Relaxed structures: P63/mmc MoTe2(0001) on Pbam PbZrO3(011)

8 cells of MoTe2(0001) on 1 of PbZrO3(011), with [1-100] along [100]; the film is strained by +1.3% and −4.2% in the plane and +1.4% along its normal. The learned potential PET-MAD placed the film on the substrate, for up to three pairs of terminations. DFT then relaxed up to 6 Å on each side of the interface, with the rest of the substrate held and the rest of the film rigid, and the same atoms of each slab alone.

The interface (32 Mo, 72 O, 24 Pb, 64 Te and 24 Zr atoms), relaxed in r2SCAN+rVV10:
216
Lattice="5.8805 0 0 0 14.369 0 0 0 64" pbc="T T F"
O 1.962 10.779 7.728
O 0.887 3.331 8.039
Pb 0.787 1.227 8.471
Pb 1.995 8.685 8.466
O 4.571 1.221 9.144
Zr 1.446 4.715 9.292
O 3.116 5.752 9.344
Zr 1.52 11.809 9.293
O 4.006 8.548 9.38
O 5.697 12.729 9.721
O 0.09 5.978 9.877
O 2.853 13.033 10.041
O 1.382 10.15 10.425
Zr 4.314 6.905 10.568
Zr 4.43 14.151 10.588
Pb 4.3 3.116 10.653
O 1.877 3.508 10.833
Pb 4.558 10.308 10.838
O 0.413 0.813 11.235
O 3.366 1.279 11.674
O 2.672 7.774 11.773
O 5.533 8.262 11.794
O 4.085 5.456 12.194
Zr 1.476 2.117 12.354
Zr 1.469 9.303 12.388
Pb 1.73 5.789 12.502
Pb 1.137 13.052 12.456
O 4.64 13.194 12.547
O 3.015 10.55 13.008
O 0.057 10.751 12.986
O 5.811 3.183 13.227
O 2.872 3.146 13.63
O 1.622 0.632 13.832
Zr 4.46 4.531 14.049
Pb 4.649 8.094 14.024
Zr 4.36 11.719 14.044
Pb 4.129 0.967 14.064
O 1.176 8.431 14.258
O 2.759 5.789 14.599
O 5.699 6.011 14.753
O 0.182 12.675 15.03
O 3.122 12.897 15.184
O 4.705 10.255 15.524
Pb 1.752 3.35 15.718
Zr 1.52 6.967 15.739
Zr 1.42 14.155 15.734
Pb 1.231 10.592 15.758
O 4.259 3.685 15.95
O 2.94 1.213 16.253
O 0 1.095 16.423
O 2.94 8.07 16.725
O 0 7.952 16.895
O 1.319 5.481 17.197
Zr 4.46 2.199 17.409
Pb 4.692 5.816 17.43
Zr 4.36 9.38 17.414
Pb 4.172 12.943 17.39
O 1.764 13.28 17.623
O 0.182 10.638 17.964
O 3.122 10.86 18.118
O 2.759 3.154 18.395
O 5.699 3.377 18.549
O 4.116 0.735 18.89
Pb 1.709 1.071 19.123
Zr 1.52 4.634 19.099
Pb 1.189 8.198 19.083
Zr 1.42 11.816 19.104
O 4.562 8.533 19.316
O 0 6.062 19.618
O 2.94 5.944 19.788
O 0 12.919 20.09
O 2.94 12.801 20.26
O 1.622 10.33 20.563
Pb 4.649 3.423 20.755
Zr 4.36 7.048 20.774
Pb 4.129 10.665 20.795
Zr 4.46 14.229 20.779
O 1.176 3.759 20.989
O 2.759 1.118 21.329
O 5.699 1.34 21.483
O 0.182 8.003 21.76
O 3.122 8.225 21.915
O 4.705 5.584 22.255
Pb 1.752 13.047 22.449
Zr 1.52 2.295 22.47
Pb 1.231 5.92 22.489
Zr 1.42 9.483 22.465
O 4.296 13.406 22.684
O 3.006 10.881 22.896
O 0.084 10.848 23.291
O 5.817 3.266 23.52
O 2.841 3.484 23.521
O 1.233 0.826 23.983
Pb 4.748 0.986 24.049
Pb 4.143 8.238 24.031
Zr 4.405 4.719 24.113
Zr 4.407 11.903 24.159
O 1.784 8.547 24.321
O 0.339 5.766 24.73
O 3.219 6.239 24.788
O 2.54 12.764 24.848
O 5.485 13.181 25.308
Pb 1.33 3.737 25.669
O 3.996 10.494 25.671
Zr 1.528 7.136 25.949
Pb 1.553 10.944 25.87
Zr 1.484 14.258 25.935
O 4.52 3.821 26.047
O 3.045 1.023 26.484
O 5.737 8.047 26.64
O 0.207 1.283 26.837
O 1.874 5.505 27.141
Zr 4.394 2.22 27.243
O 2.708 8.316 27.169
Zr 4.395 9.323 27.248
O 1.325 12.824 27.371
Pb 3.975 5.458 27.878
Pb 5.032 12.912 27.909
O 4.942 10.784 28.411
O 3.995 3.35 28.751
Te 3.431 1.422 31.113
Te 0.507 3.251 31.091
Te 0.51 6.86 31.121
Te 3.456 8.648 31.135
Te 0.508 14.014 31.139
Te 3.418 5.077 31.189
Te 0.533 10.422 31.151
Te 3.435 12.22 31.151
Mo 5.422 1.466 32.918
Mo 2.478 3.222 32.922
Mo 5.455 5.047 32.927
Mo 5.431 12.217 32.947
Mo 2.477 6.881 32.963
Mo 5.434 8.633 32.957
Mo 2.507 10.429 32.97
Mo 2.499 14.017 32.953
Te 3.448 1.454 34.748
Te 0.503 3.245 34.741
Te 3.443 5.038 34.727
Te 0.496 14.036 34.743
Te 0.497 6.835 34.77
Te 3.454 8.641 34.784
Te 0.508 10.433 34.768
Te 3.451 12.233 34.774
Te 5.457 1.453 38.272
Te 2.516 3.249 38.272
Te 5.457 5.046 38.272
Te 2.516 6.842 38.272
Te 5.457 8.638 38.272
Te 2.516 10.434 38.272
Te 5.457 12.23 38.272
Te 2.516 14.026 38.272
Mo 3.47 1.453 40.087
Mo 0.529 3.249 40.087
Mo 3.47 5.045 40.087
Mo 0.529 6.841 40.087
Mo 3.47 8.637 40.087
Mo 0.529 10.433 40.087
Mo 3.47 12.229 40.087
Mo 0.529 14.026 40.087
Te 5.456 1.453 41.903
Te 2.515 3.249 41.903
Te 5.456 5.046 41.903
Te 2.515 6.842 41.903
Te 5.456 8.638 41.903
Te 2.515 10.434 41.903
Te 5.456 12.23 41.903
Te 2.515 14.026 41.903
Te 3.466 1.456 45.49
Te 0.526 3.252 45.49
Te 3.466 5.049 45.49
Te 0.526 6.845 45.49
Te 3.466 8.641 45.49
Te 0.526 10.437 45.49
Te 3.466 12.233 45.49
Te 0.526 14.029 45.49
Mo 5.453 1.457 47.305
Mo 2.513 3.253 47.305
Mo 5.453 5.049 47.305
Mo 2.513 6.845 47.305
Mo 5.453 8.642 47.305
Mo 2.513 10.438 47.305
Mo 5.453 12.234 47.305
Mo 2.513 14.03 47.305
Te 3.469 1.455 49.121
Te 0.528 3.251 49.121
Te 3.469 5.047 49.121
Te 0.528 6.843 49.121
Te 3.469 8.639 49.121
Te 0.528 10.435 49.121
Te 3.469 12.232 49.121
Te 0.528 14.028 49.121
Te 5.468 1.447 52.642
Te 2.527 3.243 52.642
Te 5.468 5.039 52.642
Te 2.527 6.835 52.642
Te 5.468 8.631 52.642
Te 2.527 10.428 52.642
Te 5.468 12.224 52.642
Te 2.527 14.02 52.642
Mo 3.48 1.447 54.455
Mo 0.54 3.244 54.455
Mo 3.48 5.04 54.455
Mo 0.54 6.836 54.455
Mo 3.48 8.632 54.455
Mo 0.54 10.428 54.455
Mo 3.48 12.224 54.455
Mo 0.54 14.02 54.455
Te 5.468 1.447 56.262
Te 2.527 3.243 56.262
Te 5.468 5.039 56.262
Te 2.527 6.835 56.262
Te 5.468 8.632 56.262
Te 2.527 10.428 56.262
Te 5.468 12.224 56.262
Te 2.527 14.02 56.262

The strained slab of P63/mmc MoTe2(0001) alone (32 Mo and 64 Te atoms), relaxed in r2SCAN+rVV10:
96
Lattice="5.8805 0 0 0 14.369 0 0 0 38.4" pbc="T T F"
Te 3.457 1.466 6.638
Te 0.517 3.262 6.638
Te 3.457 5.058 6.638
Te 0.517 6.854 6.638
Te 3.457 8.65 6.638
Te 0.517 10.447 6.638
Te 3.457 12.243 6.638
Te 0.517 14.039 6.638
Mo 5.44 1.468 8.448
Mo 2.499 3.265 8.448
Mo 5.44 5.061 8.448
Mo 2.499 6.857 8.448
Mo 5.44 8.653 8.448
Mo 2.499 10.449 8.448
Mo 5.44 12.245 8.448
Mo 2.499 14.041 8.448
Te 3.454 1.468 10.261
Te 0.514 3.264 10.261
Te 3.454 5.06 10.261
Te 0.514 6.856 10.261
Te 3.454 8.652 10.261
Te 0.514 10.448 10.261
Te 3.454 12.244 10.261
Te 0.514 14.04 10.261
Te 5.447 1.462 13.771
Te 2.507 3.258 13.771
Te 5.447 5.054 13.771
Te 2.507 6.85 13.771
Te 5.447 8.646 13.771
Te 2.507 10.443 13.771
Te 5.447 12.239 13.771
Te 2.507 14.035 13.771
Mo 3.46 1.461 15.586
Mo 0.52 3.257 15.586
Mo 3.46 5.054 15.586
Mo 0.52 6.85 15.586
Mo 3.46 8.646 15.586
Mo 0.52 10.442 15.586
Mo 3.46 12.238 15.586
Mo 0.52 14.034 15.586
Te 5.446 1.462 17.402
Te 2.506 3.258 17.402
Te 5.446 5.054 17.402
Te 2.506 6.85 17.402
Te 5.446 8.647 17.402
Te 2.506 10.443 17.402
Te 5.446 12.239 17.402
Te 2.506 14.035 17.402
Te 3.457 1.465 20.989
Te 0.517 3.261 20.989
Te 3.457 5.057 20.989
Te 0.517 6.853 20.989
Te 3.457 8.649 20.989
Te 0.517 10.446 20.989
Te 3.457 12.242 20.989
Te 0.517 14.038 20.989
Mo 5.443 1.466 22.804
Mo 2.503 3.262 22.804
Mo 5.443 5.058 22.804
Mo 2.503 6.854 22.804
Mo 5.443 8.65 22.804
Mo 2.503 10.446 22.804
Mo 5.443 12.242 22.804
Mo 2.503 14.039 22.804
Te 3.459 1.463 24.621
Te 0.519 3.26 24.621
Te 3.459 5.056 24.621
Te 0.519 6.852 24.621
Te 3.459 8.648 24.621
Te 0.519 10.444 24.621
Te 3.459 12.24 24.621
Te 0.519 14.036 24.621
Te 5.458 1.455 28.141
Te 2.518 3.252 28.141
Te 5.458 5.048 28.141
Te 2.518 6.844 28.141
Te 5.458 8.64 28.141
Te 2.518 10.436 28.141
Te 5.458 12.232 28.141
Te 2.518 14.028 28.141
Mo 3.47 1.456 29.954
Mo 0.53 3.252 29.954
Mo 3.47 5.048 29.954
Mo 0.53 6.844 29.954
Mo 3.47 8.64 29.954
Mo 0.53 10.437 29.954
Mo 3.47 12.233 29.954
Mo 0.53 14.029 29.954
Te 5.458 1.456 31.761
Te 2.518 3.252 31.761
Te 5.458 5.048 31.761
Te 2.518 6.844 31.761
Te 5.458 8.64 31.761
Te 2.518 10.436 31.761
Te 5.458 12.232 31.761
Te 2.518 14.028 31.761
